Relaxed structures: Fm-3m Au(111) on Im-3m W(110)

9 cells of Au(111) on 10 of W(110), with [1-21] along [1-13]; the film is strained by +4.5% and +2.4% in the plane and −4.5% along its normal. The learned potential PET-MAD placed the film on the substrate, for up to three pairs of terminations. DFT then relaxed up to 6 Å on each side of the interface, with the rest of the substrate held and the rest of the film rigid, and the same atoms of each slab alone.

The interface (Au45W60), relaxed in r2SCAN+rVV10:
105
Lattice="0.9119 5.1584 0 -13.6782 0 0 0 0 35.84" pbc="T T F"
W -12.765 1.292 6.677
W -10.03 1.292 6.677
W -7.294 1.292 6.677
W -4.559 1.292 6.677
W -1.823 1.292 6.677
W -10.942 3.872 6.677
W -8.206 3.872 6.677
W -5.47 3.872 6.677
W -2.735 3.872 6.677
W 0.001 3.872 6.677
W -10.941 0.001 8.828
W -8.206 0.001 8.828
W -5.47 0.001 8.828
W -2.734 0.001 8.828
W 0.001 0.001 8.828
W -11.853 2.58 8.828
W -9.118 2.58 8.828
W -6.382 2.58 8.828
W -3.646 2.58 8.828
W -0.911 2.58 8.828
W -12.766 1.29 11.056
W -10.031 1.29 11.056
W -7.295 1.29 11.056
W -4.559 1.29 11.056
W -1.824 1.29 11.056
W -10.943 3.869 11.056
W -8.207 3.869 11.056
W -5.471 3.869 11.056
W -2.736 3.869 11.056
W 0 3.869 11.056
W -10.944 0.001 13.283
W -2.736 0.004 13.296
W -0.003 0.005 13.288
W -11.857 2.583 13.287
W -9.119 2.577 13.282
W -6.38 2.575 13.286
W -3.645 2.58 13.297
W -0.913 2.585 13.293
W -7.293 5.155 13.283
W -4.556 5.155 13.291
W -12.761 1.29 15.525
W -10.032 1.286 15.51
W -7.301 1.288 15.515
W -4.564 1.294 15.538
W -1.815 1.29 15.538
W -10.941 3.868 15.516
W -8.211 3.865 15.51
W -5.48 3.873 15.525
W -2.732 3.872 15.543
W 0.008 3.871 15.533
W -2.719 0.033 17.734
W -11.828 2.566 17.728
W -9.127 2.574 17.706
W -6.42 2.569 17.718
W -3.658 2.588 17.712
W -0.876 2.602 17.735
W -10.021 5.145 17.714
W -4.591 5.144 17.725
W -12.731 5.158 17.738
W -7.32 5.157 17.715
Au -6.979 0.924 19.991
Au -10.024 1.278 19.982
Au -13.052 1.564 20.003
Au -5.091 3.179 20.038
Au -8.041 3.693 19.981
Au -11.1 4.007 19.995
Au -0.401 4.326 20.011
Au -4.138 0.078 20.12
Au -2.264 2.107 20.06
Au -8.706 0.15 22.273
Au -11.645 0.59 22.277
Au -0.927 1.054 22.304
Au -3.887 1.806 22.337
Au -6.798 2.459 22.302
Au -9.715 2.959 22.269
Au -12.674 3.381 22.287
Au -1.941 3.976 22.319
Au -4.902 4.729 22.343
Au -13.297 0.044 24.558
Au -2.558 0.618 24.558
Au -5.496 1.191 24.558
Au -8.434 1.764 24.558
Au -11.372 2.337 24.558
Au -0.632 2.91 24.558
Au -3.571 3.483 24.558
Au -6.509 4.056 24.558
Au -9.447 4.63 24.558
Au -4.187 0.04 26.82
Au -7.125 0.613 26.82
Au -10.063 1.186 26.82
Au -13.002 1.759 26.82
Au -2.262 2.333 26.82
Au -5.2 2.906 26.82
Au -8.139 3.479 26.82
Au -11.077 4.052 26.82
Au -0.337 4.625 26.82
Au -8.754 0.039 29.123
Au -11.693 0.612 29.123
Au -0.953 1.185 29.123
Au -3.891 1.758 29.123
Au -6.829 2.331 29.123
Au -9.768 2.905 29.123
Au -12.706 3.478 29.123
Au -1.966 4.051 29.123
Au -4.904 4.624 29.123

The strained slab of Fm-3m Au(111) alone (Au45), relaxed in r2SCAN+rVV10:
45
Lattice="0.9119 5.1584 0 -13.6782 0 0 0 0 22.4" pbc="T T F"
Au -4.13 0.078 6.684
Au -7.071 0.649 6.683
Au -10.009 1.223 6.683
Au -12.947 1.799 6.684
Au -2.207 2.368 6.684
Au -5.145 2.946 6.684
Au -8.083 3.515 6.684
Au -11.021 4.091 6.683
Au -0.281 4.661 6.684
Au -8.717 0.075 8.951
Au -11.654 0.649 8.951
Au -0.915 1.221 8.951
Au -3.853 1.795 8.951
Au -6.792 2.367 8.951
Au -9.73 2.941 8.95
Au -12.667 3.515 8.951
Au -1.928 4.086 8.951
Au -4.866 4.662 8.951
Au -13.298 0.062 11.197
Au -2.558 0.635 11.197
Au -5.497 1.208 11.197
Au -8.435 1.782 11.197
Au -11.373 2.355 11.197
Au -0.633 2.928 11.197
Au -3.571 3.501 11.197
Au -6.51 4.074 11.197
Au -9.448 4.647 11.197
Au -4.188 0.058 13.458
Au -7.126 0.631 13.458
Au -10.064 1.204 13.458
Au -13.002 1.777 13.458
Au -2.263 2.35 13.458
Au -5.201 2.923 13.458
Au -8.139 3.497 13.458
Au -11.077 4.07 13.458
Au -0.338 4.643 13.458
Au -8.755 0.057 15.762
Au -11.693 0.63 15.762
Au -0.953 1.203 15.762
Au -3.892 1.776 15.762
Au -6.83 2.349 15.762
Au -9.768 2.922 15.762
Au -12.707 3.495 15.762
Au -1.967 4.069 15.762
Au -4.905 4.642 15.762
